Relaxed surfaces of CoZn (C2221)

Miller indices refer to the conventional cell with roughly a = 8.9 Å, b = 8.9 Å, c = 6.3 Å. A slab's termination, or an adsorbate's site, needn't be the most stable one. Unless it was free, the lattice is the bulk crystal's, which may come from another functional.

A (111) slab (30 Co and 30 Zn atoms, net moment 49.6 μB), relaxed in r2SCAN with the first 20 atoms held:
60
Lattice="6.2532 0 0 0.0585 8.8489 0 0 0 26.8612" pbc="T T F"
Zn 2.394 5.644 11.434
Zn 5.592 6.489 11.498
Zn 0.778 1.716 11.847
Co 0.309 4.24 12.167
Zn 1.338 7.939 12.219
Co 2.736 3.343 12.528
Co 5.195 8.801 12.566
Co 4.354 4.946 13.095
Co 3.634 7.172 13.124
Zn 2.869 0.901 13.295
Zn 5.032 2.44 13.296
Zn 1.862 5.322 13.931
Co 6.061 6.813 14.021
Co 0.429 0.563 14.213
Co 1.175 2.788 14.158
Co 2.016 7.742 14.726
Co 5.883 4.435 14.766
Zn 3.442 3.517 15.105
Zn 4.508 8.578 15.101
Zn 3.976 6.082 15.427
Zn 2.297 1.222 7.106
Zn 5.648 1.998 7.163
Zn 0.823 6.098 7.509
Zn 1.365 3.512 7.767
Co 0.381 8.651 7.994
Co 2.696 7.795 8.143
Co 5.276 4.333 8.205
Co 4.302 0.527 8.618
Co 3.633 2.76 8.643
Zn 2.979 5.299 8.734
Zn 5.002 6.861 8.691
Zn 1.88 0.907 9.632
Co 6.035 2.359 9.591
Co 0.494 4.956 9.817
Co 1.222 7.182 9.772
Co 5.858 0.008 10.346
Co 2.043 3.32 10.294
Zn 4.491 4.151 10.675
Zn 3.536 7.911 10.665
Zn 3.986 1.654 10.998
Zn 2.309 1.229 15.888
Zn 5.555 2.071 15.929
Zn 0.791 6.137 16.265
Zn 1.295 3.545 16.63
Co 0.35 8.616 16.596
Co 2.747 7.763 16.934
Co 5.139 4.407 16.966
Co 4.273 0.542 17.465
Co 3.554 2.771 17.535
Zn 5.044 6.819 17.869
Zn 2.875 5.405 17.968
Co 6.039 2.391 18.44
Zn 1.793 0.896 18.479
Co 0.436 4.987 18.534
Co 1.171 7.249 18.542
Co 5.766 0.084 19.04
Co 1.953 3.288 19.099
Zn 4.555 4.128 19.435
Zn 3.425 7.966 19.434
Zn 3.964 1.667 19.795

A (111) slab (30 Co and 30 Zn atoms, net moment 49.4 μB), relaxed in r2SCAN with the first 22 atoms held:
60
Lattice="6.2532 0 0 0.0585 8.8489 0 0 0 27.2303" pbc="T T F"
Zn 2.336 1.226 11.371
Zn 5.533 2.071 11.434
Zn 0.778 6.146 11.784
Co 0.309 8.67 12.104
Zn 1.28 3.52 12.156
Co 5.137 4.383 12.503
Co 2.736 7.774 12.465
Co 4.295 0.527 13.032
Co 3.576 2.753 13.061
Zn 2.869 5.331 13.232
Zn 5.032 6.87 13.233
Zn 1.803 0.903 13.868
Co 6.002 2.394 13.958
Co 1.175 7.218 14.095
Co 0.429 4.993 14.15
Co 5.824 0.017 14.703
Co 1.958 3.323 14.663
Zn 4.45 4.16 15.038
Zn 3.442 7.948 15.042
Zn 3.918 1.663 15.364
Zn 2.336 5.656 15.796
Zn 5.533 6.501 15.859
Zn 5.462 6.429 7.133
Zn 0.767 1.691 7.444
Zn 1.343 7.835 7.791
Co 0.24 4.199 7.921
Co 2.612 3.366 8.112
Co 5.251 8.752 8.099
Zn 2.893 0.853 8.636
Zn 4.916 2.399 8.633
Co 4.295 4.899 8.648
Co 3.643 7.199 8.663
Zn 1.889 5.447 9.251
Co 6.044 6.78 9.552
Co 0.413 0.544 9.735
Co 1.155 2.767 9.718
Co 2.034 7.765 10.247
Co 5.864 4.444 10.288
Zn 3.428 3.516 10.626
Zn 4.497 8.587 10.622
Zn 3.947 6.077 10.943
Zn 0.681 1.733 16.209
Co 0.294 4.208 16.539
Zn 1.267 7.932 16.576
Co 2.682 3.359 16.875
Co 5.147 8.823 16.922
Co 4.283 4.952 17.44
Co 3.556 7.191 17.463
Zn 2.824 0.905 17.573
Zn 4.981 2.4 17.849
Zn 1.785 5.377 18.41
Co 5.991 6.85 18.378
Co 0.391 0.56 18.52
Co 1.14 2.835 18.493
Co 5.794 4.485 19.02
Co 2.015 7.798 19.036
Zn 4.472 8.66 19.419
Zn 3.34 3.558 19.461
Zn 3.962 6.121 19.724
Zn 2.216 1.242 20.087

A (110) slab (20 Co and 20 Zn atoms, net moment 32.9 μB), relaxed in r2SCAN:
40
Lattice="6.2532 0 0 0 6.2613 0 0 0 25.958" pbc="T T F"
Zn 2.846 4.562 7.111
Co 5.169 3.544 7.329
Zn 1.256 2.62 7.613
Zn 5.446 1.071 7.98
Co 0.464 5.094 7.989
Zn 2.38 0.496 8.462
Co 3.567 2.732 8.701
Zn 4.447 5.179 9.13
Co 1.966 4.308 9.485
Co 5.962 3.033 9.613
Co 0.261 0.054 10.086
Co 4.289 1.164 10.273
Zn 1.81 2.007 10.574
Co 2.68 5.915 10.995
Zn 3.919 3.625 11.109
Zn 0.708 4.281 11.65
Co 5.842 1.989 11.816
Zn 4.979 5.814 12.173
Co 1.127 0.407 12.555
Zn 3.389 1.587 12.701
Zn 2.805 4.718 13.257
Co 5.068 3.537 13.403
Zn 1.216 2.684 13.785
Co 0.353 5.12 14.142
Zn 5.487 1.151 14.308
Zn 2.276 0.495 14.849
Co 3.515 2.784 14.963
Zn 4.385 5.138 15.384
Co 1.906 4.295 15.685
Co 5.934 3.185 15.872
Co 0.233 6.164 16.345
Co 4.229 1.177 16.473
Zn 1.748 2.048 16.828
Co 2.628 5.862 17.257
Zn 3.814 3.627 17.496
Co 5.731 1.963 17.969
Zn 0.748 4.202 17.978
Zn 4.938 5.75 18.345
Co 1.026 0.413 18.629
Zn 3.349 1.431 18.847

A (021) slab (30 Co and 30 Zn atoms, net moment 50.4 μB), relaxed in r2SCAN with the first 20 atoms held:
60
Lattice="8.8019 0 0 -4.401 7.6771 0 0 0 24.3753" pbc="T T F"
Zn 2.608 1.217 10.633
Co 4.757 2.57 10.658
Zn 2.608 3.924 10.684
Zn 0 4.081 11.235
Zn -2.608 4.653 11.201
Zn -0.75 6.61 11.198
Co 7.096 2.244 11.774
Co 1.706 6.069 11.793
Co -3.315 7.038 11.769
Co 7.716 0.03 12.243
Zn 5.151 0.71 12.458
Zn 0.75 1.861 12.482
Co 4.045 5.124 12.47
Co 3.315 2.541 12.697
Co 1.706 4.179 13.146
Co 2.695 0.326 13.166
Co 5.487 3.209 13.171
Zn -0.75 3.637 13.742
Zn -2.608 5.595 13.739
Zn 0 6.167 13.705
Zn -1.607 3.766 7.136
Zn -1.883 6.442 7.161
Co 0.336 5.402 7.353
Zn -0.77 1.409 7.57
Zn 4.412 6.696 7.589
Zn 1.923 7.248 7.608
Co 2.707 4.844 8.143
Co 1.733 0.904 8.185
Co 5.558 1.93 8.158
Co 3.346 2.591 8.638
Zn 0.816 3.225 8.551
Co 4.056 0.02 8.712
Zn 5.134 4.415 8.662
Co -1.105 5.115 9.166
Co 7.068 2.89 9.56
Co 1.107 5.754 9.577
Co -2.714 6.758 9.563
Zn 6.169 0.475 10.132
Zn 0.009 1.094 10.091
Zn 3.664 6.194 10.124
Zn 2.578 6.331 14.236
Co 0.388 0.005 14.344
Zn 7.017 1.342 14.269
Zn 4.416 1.475 14.818
Zn 1.778 2.131 14.773
Zn 3.685 4.07 14.772
Co 6.106 3.485 15.406
Co 1.087 4.508 15.4
Co -1.671 7.32 15.428
Co -1.093 5.092 15.842
Co -0.488 2.476 16.13
Co 3.279 7.608 16.274
Zn 5.263 5.83 16.376
Zn 0.748 6.861 16.433
Co 1.053 0.679 16.624
Co 2.756 5.397 16.705
Co 6.112 1.607 16.752
Zn 4.408 3.515 17.249
Zn 3.547 1.092 17.267
Zn 1.807 3.05 17.269

A (201) slab (30 Co and 30 Zn atoms, net moment 49.7 μB), relaxed in r2SCAN with the first 20 atoms held:
60
Lattice="8.8491 0 0 4.389 7.684 0 0 0 24.2739" pbc="T T F"
Zn 4.148 3.289 10.641
Zn 10.497 3.899 10.611
Co 2.392 1.389 10.659
Co 3.332 5.8 11.137
Co 4.996 0.957 11.198
Co 8.863 1.951 11.174
Co 7.226 0.328 11.573
Zn 5.304 7.333 11.774
Zn 6.496 2.889 11.927
Zn 9.739 6.12 11.851
Co 7.166 5.43 12.128
Co 4.945 4.813 12.527
Co 7.725 7.678 12.503
Co 8.806 3.841 12.564
Co 4.253 2.469 13.042
Zn 1.732 1.887 13.06
Zn 11.292 4.36 13.091
Zn 5.672 0.35 13.638
Zn 7.959 1.678 13.663
Zn 12.359 6.708 13.651
Zn 8.518 0.816 7.112
Zn 6.03 1.249 7.086
Co 11.328 6.547 7.27
Co 7.663 3.208 7.643
Co 4.903 6.14 7.715
Co 8.857 6.998 7.684
Zn 5.163 3.598 7.937
Zn 9.751 4.599 7.851
Co 7.142 5.43 8.025
Zn 2.133 0.367 8.105
Co 2.724 2.817 8.578
Co 9.363 2.282 8.908
Co 3.276 5.057 8.891
Co 4.374 1.241 8.956
Zn 6.829 1.824 9.545
Zn 10.537 6.966 9.532
Co 13.136 7.621 9.488
Zn 7.969 4.158 10.057
Zn 5.609 5.399 10.058
Zn 7.857 6.815 10.069
Co 6.788 3.926 14.231
Zn 8.591 5.872 14.207
Zn 6.063 6.492 14.217
Co 3.372 0.676 14.726
Co 9.466 3.538 14.744
Co 4.436 4.525 14.766
Co 2.838 2.896 15.062
Zn 5.37 2.195 15.538
Co 7.225 0.324 15.714
Zn 0.885 1.02 15.701
Zn 10.921 5.514 15.725
Co 7.787 2.653 16.074
Co 9.31 7.416 16.124
Co 4.408 6.36 16.185
Co 8.565 4.944 16.477
Zn 6.157 4.496 16.688
Zn 6.904 6.858 16.719
Zn 3.37 1.54 17.13
Zn 10.13 3.164 17.167
Zn 3.686 4.103 17.171

A (001) slab (20 Co and 20 Zn atoms, net moment 33.4 μB), relaxed in r2SCAN with the first 16 atoms held:
40
Lattice="6.2532 0 0 -0.0585 6.2529 0 0 0 25.9004" pbc="T T F"
Zn 2.811 3.41 10.588
Zn 0.72 1.81 11.034
Co 1.899 5.842 10.997
Zn 3.918 1.258 11.677
Co 5.078 3.565 11.773
Co 5.944 6 12.153
Co 3.517 5.111 12.532
Zn 1.221 3.929 12.629
Zn 1.803 0.737 13.271
Co 5.824 1.954 13.309
Zn 3.384 2.843 13.718
Co 4.295 0.411 14.128
Zn 5.475 4.443 14.165
Zn 2.277 4.995 14.807
Co 1.116 2.688 14.904
Co 0.251 0.253 15.284
Zn 1.803 0.872 7.103
Co 5.822 1.94 7.228
Zn 3.429 2.873 7.491
Zn 5.581 4.443 7.814
Co 4.29 0.399 7.904
Zn 2.238 4.972 8.416
Co 1.138 2.733 8.646
Co 0.235 0.25 9.026
Co 2.696 1.114 9.42
Zn 4.978 2.34 9.551
Zn 4.387 5.484 10.139
Co 0.378 4.313 10.182
Co 2.663 1.158 15.645
Zn 4.988 2.289 15.773
Zn 4.344 5.521 16.318
Co 0.362 4.292 16.404
Zn 2.786 3.362 16.882
Co 1.91 5.902 17.26
Zn 0.71 1.804 17.403
Zn 3.883 1.281 18.04
Co 5.105 3.535 17.997
Co 5.902 5.879 18.187
Co 3.528 5.069 18.633
Zn 1.21 4.066 18.84

A (010) slab (30 Co and 30 Zn atoms, net moment 50.8 μB), relaxed in r2SCAN with the first 20 atoms held:
60
Lattice="6.2613 0 0 0 8.8019 0 0 0 26.9435" pbc="T T F"
Co 0 4.045 11.452
Co 3.131 4.757 11.452
Zn 4.696 0 11.856
Zn 4.249 2.608 12.215
Zn 5.143 6.194 12.215
Co 0.379 1.706 12.551
Co 2.751 7.096 12.551
Co 1.975 3.315 13.132
Co 1.156 5.487 13.132
Zn 2.654 0.75 13.35
Zn 0.476 8.052 13.35
Zn 5.785 3.651 13.997
Zn 3.607 5.151 13.997
Co 5.106 1.086 14.215
Co 4.286 7.716 14.215
Co 3.51 2.695 14.796
Co 5.882 6.107 14.796
Zn 1.118 1.793 15.132
Zn 2.012 7.009 15.132
Zn 1.565 4.401 15.491
Co 2.822 0.446 7.192
Co 0.309 8.355 7.192
Zn 4.696 4.401 7.51
Zn 5.13 1.714 7.719
Zn 4.262 7.087 7.719
Co 2.829 2.665 8.112
Co 0.302 6.137 8.112
Co 1.095 1.13 8.692
Co 2.035 7.672 8.692
Zn 0.516 3.644 8.754
Zn 2.615 5.158 8.754
Zn 3.611 0.755 9.601
Zn 5.781 8.047 9.601
Co 4.281 3.309 9.79
Co 5.111 5.493 9.79
Co 5.883 1.735 10.369
Co 3.509 7.067 10.369
Zn 1.991 2.629 10.671
Zn 1.139 6.173 10.671
Zn 1.565 0 11.049
Co 3.103 0.372 15.925
Co 0.028 8.43 15.925
Zn 4.696 4.401 16.288
Zn 5.142 1.79 16.653
Zn 4.25 7.012 16.653
Co 2.767 2.694 16.986
Co 0.364 6.108 16.986
Co 1.137 1.09 17.546
Co 1.993 7.712 17.546
Zn 0.482 3.704 17.934
Zn 2.649 5.098 17.934
Zn 3.672 0.748 18.574
Co 4.313 3.287 18.578
Co 5.079 5.515 18.578
Zn 5.72 8.054 18.574
Co 5.958 1.722 19.212
Co 3.434 7.08 19.212
Zn 2.124 2.561 19.501
Zn 1.006 6.241 19.501
Zn 1.565 0 19.837

A (100) slab (30 Co and 30 Zn atoms, net moment 50.7 μB), relaxed in r2SCAN with the first 23 atoms held:
60
Lattice="6.2613 0 0 0 8.8846 0 0 0 26.8665" pbc="T T F"
Co 3.131 4.442 11.055
Zn 4.696 0.403 11.411
Zn 1.565 8.481 11.411
Co 0 4.442 11.767
Zn 0.476 1.898 12.161
Zn 5.785 6.987 12.161
Co 4.286 2.762 12.497
Co 1.975 6.122 12.497
Co 2.751 1.099 13.117
Co 3.51 7.786 13.117
Zn 2.012 3.68 13.204
Zn 4.249 5.205 13.204
Zn 5.143 0.762 14.019
Zn 1.118 8.122 14.019
Co 5.882 3.344 14.106
Co 0.379 5.541 14.106
Co 1.156 1.68 14.726
Co 5.106 7.205 14.726
Zn 3.607 2.544 15.062
Zn 2.654 6.34 15.062
Co 3.131 0 15.456
Zn 1.565 4.039 15.812
Zn 4.696 4.846 15.812
Zn 1.58 4.039 7.135
Zn 4.681 4.846 7.135
Co 0 0 7.655
Zn 5.755 2.586 7.7
Zn 0.506 6.298 7.7
Co 1.862 1.718 8.12
Co 4.399 7.166 8.12
Zn 4.141 0.801 8.672
Co 3.489 3.316 8.667
Co 2.772 5.568 8.667
Zn 2.121 8.083 8.672
Co 0.331 1.13 9.72
Zn 1.115 3.671 9.681
Zn 5.146 5.213 9.681
Co 5.93 7.755 9.72
Co 5.072 2.77 10.329
Co 1.189 6.114 10.329
Zn 2.663 1.882 10.649
Zn 3.599 7.003 10.649
Co 0 0 16.203
Zn 5.76 2.526 16.544
Zn 0.501 6.358 16.544
Co 1.966 1.675 16.868
Co 4.296 7.209 16.868
Co 3.484 3.326 17.483
Co 2.778 5.559 17.483
Zn 4.238 0.697 17.74
Zn 2.023 8.187 17.74
Co 0.376 1.121 18.462
Co 5.885 7.764 18.462
Zn 0.998 3.653 18.551
Zn 5.263 5.232 18.551
Co 5.003 2.702 19.061
Co 1.258 6.182 19.061
Zn 2.602 1.855 19.385
Zn 3.659 7.029 19.385
Co 3.131 4.442 19.561

A (112) slab (40 Co and 40 Zn atoms, net moment 67 μB), relaxed in r2SCAN with the first 30 atoms held:
80
Lattice="6.2532 0 0 0.1169 13.9857 0 0 0 25.5429" pbc="T T F"
Zn 1.92 11.424 10.721
Co 5.941 10.32 11.233
Zn 2.394 6.929 11.254
Zn 3.501 9.342 11.264
Co 6.119 12.81 11.278
Zn 2.869 1.841 11.519
Co 0.309 5.365 11.505
Co 2.736 4.401 11.563
Zn 5.592 7.711 11.581
Zn 5.032 3.3 12.006
Co 2.075 13.469 12.241
Co 0.429 1.23 12.283
Zn 4.035 11.673 12.38
Co 4.354 5.741 12.609
Zn 1.338 8.857 12.725
Zn 4.45 0.158 12.861
Co 1.175 3.358 12.934
Zn 0.837 11.466 13.202
Co 3.634 7.844 13.341
Co 5.195 9.566 13.327
Zn 1.862 5.833 13.521
Co 5.883 4.728 14.032
Zn 2.336 1.338 14.054
Zn 3.442 3.75 14.064
Co 6.061 7.219 14.078
Zn 2.928 10.235 14.318
Co 0.368 13.759 14.304
Zn 5.533 2.119 14.381
Co 2.794 12.795 14.363
Zn 5.09 11.695 14.805
Co 4.356 3.02 7.163
Zn 1.358 5.916 7.189
Co 5.269 6.652 7.737
Zn 0.834 8.562 7.659
Zn 1.84 3.102 7.802
Co 3.603 5.037 7.877
Zn 3.503 0.944 8.415
Zn 2.384 12.478 8.447
Co 5.888 1.959 8.451
Co 5.991 4.461 8.461
Zn 2.965 7.449 8.572
Co 2.691 9.996 8.775
Zn 5.691 13.239 8.771
Co 0.365 10.879 8.892
Zn 5 8.942 9.025
Co 2.023 5.065 9.489
Co 0.456 6.784 9.516
Zn 3.963 3.263 9.632
Zn 1.3 0.48 9.848
Co 4.374 11.347 9.759
Zn 4.483 5.764 10.108
Co 1.223 8.899 10.135
Zn 0.78 3.071 10.397
Co 5.161 1.149 10.511
Co 3.678 13.452 10.5
Co 2.045 7.886 15.021
Co 0.478 9.613 15.081
Zn 3.979 6.084 15.197
Co 4.276 0.147 15.394
Zn 1.294 3.276 15.508
Zn 4.509 8.566 15.761
Co 1.255 11.74 15.772
Zn 0.794 5.85 15.924
Co 3.549 2.278 16.139
Co 5.141 3.999 16.092
Zn 1.819 0.152 16.425
Co 6.067 1.59 16.838
Co 5.919 13.13 16.75
Zn 2.34 9.753 16.921
Zn 3.529 12.065 16.884
Co 0.429 8.105 16.956
Co 2.76 7.235 17.135
Zn 5.691 10.582 17.145
Zn 2.916 4.665 17.4
Co 0.448 4.131 17.739
Zn 4.988 6.185 17.688
Co 1.926 2.265 17.778
Zn 3.987 0.508 17.899
Zn 4.615 2.942 18.328
Co 1.117 6.22 18.345

A (130) slab (40 Co and 40 Zn atoms, net moment 66.4 μB), relaxed in r2SCAN with the first 30 atoms held:
80
Lattice="6.2613 0 0 0 13.9302 0 0 0 25.2425" pbc="T T F"
Zn 0.476 4.065 10.602
Co 5.106 6.081 10.836
Co 3.51 7.792 10.874
Zn 1.565 9.63 10.989
Co 1.156 1.565 11.214
Zn 4.249 12.474 11.262
Co 4.286 4.023 11.529
Zn 1.118 7.044 11.48
Zn 4.696 9.888 11.754
Co 0.379 11.726 11.869
Co 1.975 13.437 11.906
Zn 3.607 1.522 12.14
Zn 5.785 0.1 12.619
Co 5.882 2.683 12.593
Zn 2.012 3.646 12.624
Co 3.131 5.926 12.661
Co 0 5.25 12.888
Zn 5.143 7.53 12.926
Zn 2.654 11.075 12.931
Co 2.751 8.493 12.956
Zn 0.476 9.653 13.409
Co 5.106 11.669 13.643
Co 3.51 13.38 13.681
Zn 1.565 1.288 13.796
Co 1.156 7.153 14.021
Zn 4.249 4.132 14.069
Co 4.286 9.611 14.336
Zn 1.118 12.632 14.287
Zn 4.696 1.545 14.561
Co 0.379 3.384 14.675
Co 2.795 8.71 7.18
Zn 2.16 6.194 7.275
Co 0.39 7.983 7.435
Zn 5.072 10.081 7.353
Co 2.721 11.208 7.381
Zn 2.68 13.715 7.407
Zn 0.4 12.41 7.725
Co 5.011 0.402 8.208
Co 3.431 2.147 8.18
Zn 1.542 3.951 8.192
Zn 4.361 6.979 8.308
Co 1.093 9.98 8.369
Zn 1.07 1.423 8.628
Co 4.279 12.247 8.688
Zn 4.731 4.31 8.807
Co 0.325 6.095 8.996
Co 2.001 7.815 9.173
Zn 3.569 9.857 9.372
Zn 5.783 8.433 9.838
Co 5.871 11.025 9.818
Zn 1.997 11.988 9.817
Co 3.141 0.343 9.883
Zn 5.166 1.998 10.109
Zn 2.681 5.478 10.093
Co 0.027 13.585 10.071
Co 2.746 2.903 10.164
Co 1.984 5.104 14.702
Zn 3.582 7.111 14.939
Co 5.885 8.264 15.383
Zn 2.029 9.183 15.432
Zn 5.794 5.707 15.457
Co 3.139 11.506 15.479
Co 6.259 10.829 15.658
Zn 5.133 13.118 15.684
Co 2.723 0.166 15.752
Zn 2.693 2.748 15.862
Co 5.113 3.365 16.387
Zn 0.592 1.454 16.534
Co 3.484 5.077 16.451
Zn 1.628 6.9 16.758
Co 1.116 12.835 16.804
Zn 4.19 9.698 16.913
Co 4.334 1.205 17.038
Zn 1.081 4.327 16.994
Zn 4.72 7.128 17.31
Co 1.888 10.766 17.342
Co 0.301 9.016 17.36
Zn 3.493 12.723 17.792
Zn 5.804 11.316 18.145
Co 5.779 13.758 18.092

A (221) slab (40 Co and 40 Zn atoms, net moment 66.1 μB), relaxed in r2SCAN with the first 30 atoms held:
80
Lattice="6.2532 0 0 0.0585 13.997 0 0 0 25.1694" pbc="T T F"
Co 1.175 7.534 10.704
Co 5.883 9.289 10.76
Zn 3.976 11.06 10.866
Co 3.576 2.971 11.135
Co 0.309 13.884 11.153
Zn 3.442 8.526 11.372
Co 0.429 5.441 11.46
Zn 0.778 11.388 11.647
Co 4.295 0.85 11.811
Co 2.736 13.148 11.779
Co 6.002 2.914 12.099
Zn 1.803 1.471 12.485
Co 1.958 4.018 12.474
Zn 4.45 4.93 12.565
Zn 5.533 7.411 12.604
Zn 2.336 6.59 12.811
Zn 1.28 9.015 12.831
Zn 5.032 12.533 12.793
Co 5.137 9.943 12.887
Zn 2.869 11.073 13.279
Co 1.175 13.136 13.501
Co 5.824 0.894 13.557
Zn 3.918 2.665 13.664
Co 3.576 8.573 13.932
Co 0.251 5.489 13.951
Zn 3.384 0.131 14.169
Co 0.429 11.043 14.257
Zn 0.72 2.993 14.445
Co 2.677 4.752 14.576
Co 4.295 6.452 14.608
Zn 5.656 10.21 7.127
Zn 5.076 1.256 7.284
Zn 2.338 9.417 7.283
Zn 1.378 11.818 7.287
Co 5.209 12.722 7.384
Zn 2.913 13.897 7.623
Co 1.133 1.942 8.024
Co 5.831 3.622 8.034
Zn 3.922 5.553 8.133
Co 3.645 11.372 8.301
Zn 3.384 2.989 8.449
Co 0.349 8.364 8.549
Co 0.515 13.819 8.64
Zn 0.825 5.766 8.704
Co 2.655 7.563 8.963
Co 4.316 9.228 8.953
Co 6.056 11.335 9.342
Co 2.039 12.417 9.692
Zn 5.513 1.811 9.848
Zn 1.901 9.91 9.773
Zn 4.506 13.318 9.799
Zn 5.03 6.943 9.942
Zn 2.379 0.992 10.002
Zn 1.302 3.462 10.001
Co 5.134 4.353 10.068
Zn 2.852 5.499 10.504
Co 5.985 8.51 14.875
Co 1.99 9.611 15.235
Zn 1.807 7.096 15.331
Zn 5.522 13.002 15.337
Zn 4.484 10.485 15.441
Zn 1.25 0.656 15.566
Zn 2.369 12.205 15.563
Co 5.069 1.546 15.666
Zn 4.986 4.157 15.751
Zn 2.824 2.839 16.311
Co 1.106 4.755 16.264
Co 5.786 6.542 16.306
Zn 3.945 8.279 16.586
Co 3.509 0.164 16.741
Co 0.324 11.209 16.748
Co 0.377 2.595 16.946
Zn 3.348 5.728 16.887
Zn 0.588 8.725 17.172
Co 2.565 10.418 17.282
Co 4.363 12.053 17.41
Co 6.008 13.986 17.552
Co 1.869 1.198 17.984
Zn 4.503 1.939 18.103
Zn 1.892 12.7 18.07

A (310) slab (40 Co and 40 Zn atoms, net moment 68.2 μB), relaxed in r2SCAN:
80
Lattice="6.2613 0 0 0 14.0347 0 0 0 25.3995" pbc="T T F"
Zn 0.566 2.903 7.116
Co 3.446 13.89 7.24
Co 4.414 3.587 7.664
Co 0.02 5.379 7.736
Co 2.753 1.924 7.803
Zn 1.052 13.871 7.941
Zn 5.184 1.278 8.335
Zn 1.643 9.374 8.433
Zn 2.649 11.836 8.406
Co 5.05 12.79 8.428
Zn 2.16 4.347 8.49
Zn 5.772 7.871 8.612
Zn 4.641 10.192 8.638
Co 1.872 6.891 8.722
Zn 4.171 5.858 8.952
Co 5.918 3.685 9.383
Co 1.169 1.927 9.452
Co 3.048 0.101 9.579
Co 3.514 8.222 9.734
Zn 0.46 11.361 9.713
Zn 3.653 2.608 10.034
Co 0.337 5.83 10.056
Co 0.026 13.903 10.257
Co 4.298 12.077 10.441
Co 2.728 10.324 10.475
Zn 1.097 8.262 10.798
Zn 1.592 3.841 11.16
Zn 2.652 6.256 11.172
Co 5.067 7.182 11.168
Zn 5.138 9.717 11.232
Zn 5.81 2.187 11.45
Zn 4.679 4.615 11.422
Zn 1.998 12.714 11.367
Co 1.988 1.229 11.497
Zn 4.261 0.151 11.845
Co 5.881 12.136 12.133
Co 1.141 10.373 12.176
Co 3.138 8.549 12.329
Co 3.511 2.652 12.584
Zn 0.468 5.788 12.622
Co 0.38 0.187 12.815
Zn 3.598 11.085 12.777
Co 0.007 8.324 13.071
Co 4.272 6.5 13.223
Co 2.75 4.737 13.267
Zn 1.131 2.687 13.555
Zn 2.679 0.651 13.95
Co 5.118 1.609 13.903
Zn 5.129 4.159 14.032
Zn 1.549 12.258 13.978
Zn 2.008 7.156 14.167
Co 1.936 9.691 14.231
Zn 5.783 10.617 14.228
Zn 4.723 13.032 14.239
Zn 4.227 8.611 14.601
Co 5.859 6.549 14.924
Co 1.167 4.796 14.958
Co 3.157 2.97 15.142
Co 3.467 11.043 15.343
Zn 0.522 0.23 15.365
Zn 3.591 5.511 15.687
Co 0.383 8.651 15.666
Co 6.178 2.737 15.821
Co 4.3 0.911 15.948
Co 2.787 13.188 16.016
Zn 1.04 11.015 16.447
Co 5.002 9.982 16.677
Zn 1.511 6.681 16.761
Zn 2.641 9.002 16.787
Zn 5.291 12.526 16.909
Co 1.919 4.083 16.972
Zn 5.78 5.036 16.993
Zn 4.774 7.499 16.967
Zn 2.053 1.56 17.064
Zn 4.182 3.002 17.458
Co 5.884 0.914 17.597
Co 3.151 11.494 17.664
Co 1.284 13.286 17.735
Co 0.315 2.983 18.159
Zn 3.697 13.97 18.283
